Relaxed crystal structures

TeS4O14 (P21/c), relaxed in r2SCAN+D4:
{"group": "P2_1/c", "cell": {"a": 10.624, "b": 8.096, "c": 14.275, "beta": 124.3}, "sites": [["Te", "4e", 0.251, 0.0375, 0.244], ["S", "4e", -0.0043, 0.1782, 0.6621], ["S", "4e", 0.0578, 0.2385, -0.0012], ["S", "4e", 0.4082, 0.2504, 0.4861], ["S", "4e", 0.4676, 0.7238, 0.6481], ["O", "4e", 0.0409, 0.6851, 0.6163], ["O", "4e", 0.063, 0.731, 0.9651], ["O", "4e", 0.0793, 0.1586, 0.2287], ["O", "4e", 0.1003, 0.0462, 0.7004], ["O", "4e", 0.1411, 0.6691, 0.8422], ["O", "4e", 0.1465, 0.0912, 0.073], ["O", "4e", 0.1471, 0.118, 0.5238], ["O", "4e", 0.2847, 0.1398, 0.9486], ["O", "4e", 0.3626, 0.091, 0.4193], ["O", "4e", 0.3641, 0.2385, 0.2513], ["O", "4e", 0.3807, 0.6291, 0.1121], ["O", "4e", 0.4213, 0.5816, 0.6806], ["O", "4e", 0.485, 0.719, 0.8962], ["O", "4e", 0.4878, 0.6549, 0.5536]]}

S4O12 (P-421c), relaxed in r2SCAN+D4:
{"group": "P-42_1c", "cell": {"a": 9.276, "c": 4.963}, "sites": [["S", "8e", 0.2167, -0.0098, 0.0513], ["O", "8e", 0.1008, 0.1134, 0.1506], ["O", "8e", 0.2438, -0.0881, 0.2891], ["O", "8e", 0.3206, 0.0531, -0.1175]]}

S4O12 (R-3), relaxed in r2SCAN+D4:
{"group": "R-3", "cell": {"a": 15.072, "c": 5.291}, "sites": [["S", "18f", 0.1945, 0.0332, 0.0923], ["O", "18f", 0.1521, 0.112, 0.1243], ["O", "18f", 0.1724, -0.0189, 0.3249], ["O", "18f", 0.2908, 0.0817, -0.0277]]}

S4O12 (P-1), relaxed in r2SCAN+D4:
{"group": "P-1", "cell": {"a": 5.35, "b": 7.979, "c": 8.896, "alpha": 114.63, "beta": 104.86, "gamma": 93.83}, "sites": [["S", "2i", 0.0032, 0.2689, 0.1181], ["S", "2i", 0.133, 0.6477, 0.3883], ["S", "2i", 0.3691, 0.8207, 0.2133], ["O", "2i", 0.005, 0.2035, 0.5731], ["O", "2i", 0.0697, 0.7359, 0.0722], ["O", "2i", 0.0748, 0.5264, 0.7824], ["O", "2i", 0.1805, 0.8681, 0.8842], ["O", "2i", 0.2624, 0.5831, 0.5066], ["O", "2i", 0.2787, 0.2867, 0.1731], ["O", "2i", 0.3539, 0.6802, 0.3005], ["O", "2i", 0.3725, 0.0061, 0.3314], ["O", "2i", 0.4433, 0.2343, 0.8742]]}

S4O12 (R-3), relaxed in r2SCAN+D4:
{"group": "R-3", "cell": {"a": 9.552, "c": 12.903}, "sites": [["S", "18f", 0.1849, -0.1429, 0.0367], ["O", "18f", 0.2333, 0.044, 0.0518], ["O", "18f", 0.1118, -0.2165, 0.1314], ["O", "18f", 0.3102, -0.1537, -0.0128]]}

S4O12 (P-1), relaxed in r2SCAN+D4:
{"group": "P-1", "cell": {"a": 5.299, "b": 7.813, "c": 8.654, "alpha": 112.22, "beta": 102.95, "gamma": 90.92}, "sites": [["S", "2i", 0.1413, 0.4097, 0.2624], ["S", "2i", 0.1644, 0.805, 0.3516], ["S", "2i", 0.2498, 0.2006, 0.9384], ["O", "2i", 0.0522, 0.3139, 0.0539], ["O", "2i", 0.0917, 0.5603, 0.6845], ["O", "2i", 0.1305, 0.8371, 0.5167], ["O", "2i", 0.1316, 0.2502, 0.7733], ["O", "2i", 0.1931, 0.0098, 0.8984], ["O", "2i", 0.2778, 0.6079, 0.2755], ["O", "2i", 0.3103, 0.9272, 0.3108], ["O", "2i", 0.3465, 0.3218, 0.3243], ["O", "2i", 0.4993, 0.7009, 0.9932]]}
